Relaxed crystal structures

Li2ZnF4 (Fd-3m), relaxed in r2SCAN:
{"group": "Fd-3m", "origin": 2, "cell": {"a": 8.269}, "sites": [["Zn", "8a", 0.125, 0.125, 0.125], ["Li", "16d", 0.5, 0.5, 0.5], ["F", "32e", 0.258, 0.258, 0.258]]}
